Relaxed crystal structures

Nd2Zn6Ge3 (P-62m), relaxed in PBE:
{"group": "P-62m", "cell": {"a": 7.67, "c": 4.109}, "sites": [["Nd", "2c", "1/3", "2/3", 0], ["Zn", "3f", 0.1892, 0, 0], ["Zn", "3g", 0.7126, 0, 0.5], ["Ge", "3g", 0.3829, 0, 0.5]]}

CaNi2Zn3 (P6/mmm), relaxed in PBE:
{"group": "P6/mmm", "cell": {"a": 5.269, "c": 3.983}, "sites": [["Ca", "1a", 0, 0, 0], ["Ni", "2c", "1/3", "2/3", 0], ["Zn", "3g", 0.5, 0, 0.5]]}

Ni4Zn3Al (Im-3m), relaxed in PBE:
{"group": "Im-3m", "cell": {"a": 5.783}, "sites": [["Al", "2a", 0, 0, 0], ["Zn", "6b", 0, 0.5, 0.5], ["Ni", "8c", 0.25, 0.25, 0.25]]}

Ni3Zn2Al (P-3m1), relaxed in PBE:
{"group": "P-3m1", "cell": {"a": 4.087, "c": 5.014}, "sites": [["Al", "1a", 0, 0, 0], ["Zn", "2d", "1/3", "2/3", 0.3378], ["Ni", "1b", 0, 0, 0.5], ["Ni", "2d", "1/3", "2/3", 0.84]]}

Ni2ZnAl (Fm-3m), relaxed in PBE:
{"group": "Fm-3m", "cell": {"a": 5.783}, "sites": [["Al", "4a", 0, 0, 0], ["Zn", "4b", 0.5, 0.5, 0.5], ["Ni", "8c", 0.25, 0.25, 0.25]]}

TiNi4Zn3 (Im-3m), relaxed in PBE:
{"group": "Im-3m", "cell": {"a": 5.839}, "sites": [["Ti", "2a", 0, 0, 0], ["Zn", "6b", 0, 0.5, 0.5], ["Ni", "8c", 0.25, 0.25, 0.25]]}

YNiZn (Pnma), relaxed in PBE:
{"group": "Pnma", "cell": {"a": 6.788, "b": 4.006, "c": 7.931}, "sites": [["Y", "4c", 0.0392, 0.25, 0.6857], ["Zn", "4c", 0.1415, 0.25, 0.0615], ["Ni", "4c", 0.7611, 0.25, 0.1215]]}

ScNiZn (Pnma), relaxed in PBE:
{"group": "Pnma", "cell": {"a": 6.348, "b": 3.852, "c": 7.708}, "sites": [["Sc", "4c", 0.0418, 0.25, 0.681], ["Zn", "4c", 0.14, 0.25, 0.058], ["Ni", "4c", 0.7492, 0.25, 0.1303]]}

ScNi4Zn3 (P4/mmm), relaxed in PBE:
{"group": "P4/mmm", "cell": {"a": 4.177, "c": 5.934}, "sites": [["Sc", "1a", 0, 0, 0], ["Zn", "1c", 0.5, 0.5, 0], ["Zn", "1b", 0, 0, 0.5], ["Zn", "1d", 0.5, 0.5, 0.5], ["Ni", "4i", 0, 0.5, 0.2658]]}

Ni3Zn2Al (P4/mmm), relaxed in PBE:
{"group": "P4/mmm", "cell": {"a": 2.757, "c": 9.56}, "sites": [["Al", "1a", 0, 0, 0], ["Zn", "2g", 0, 0, 0.3324], ["Ni", "2h", 0.5, 0.5, 0.1601], ["Ni", "1d", 0.5, 0.5, 0.5]]}
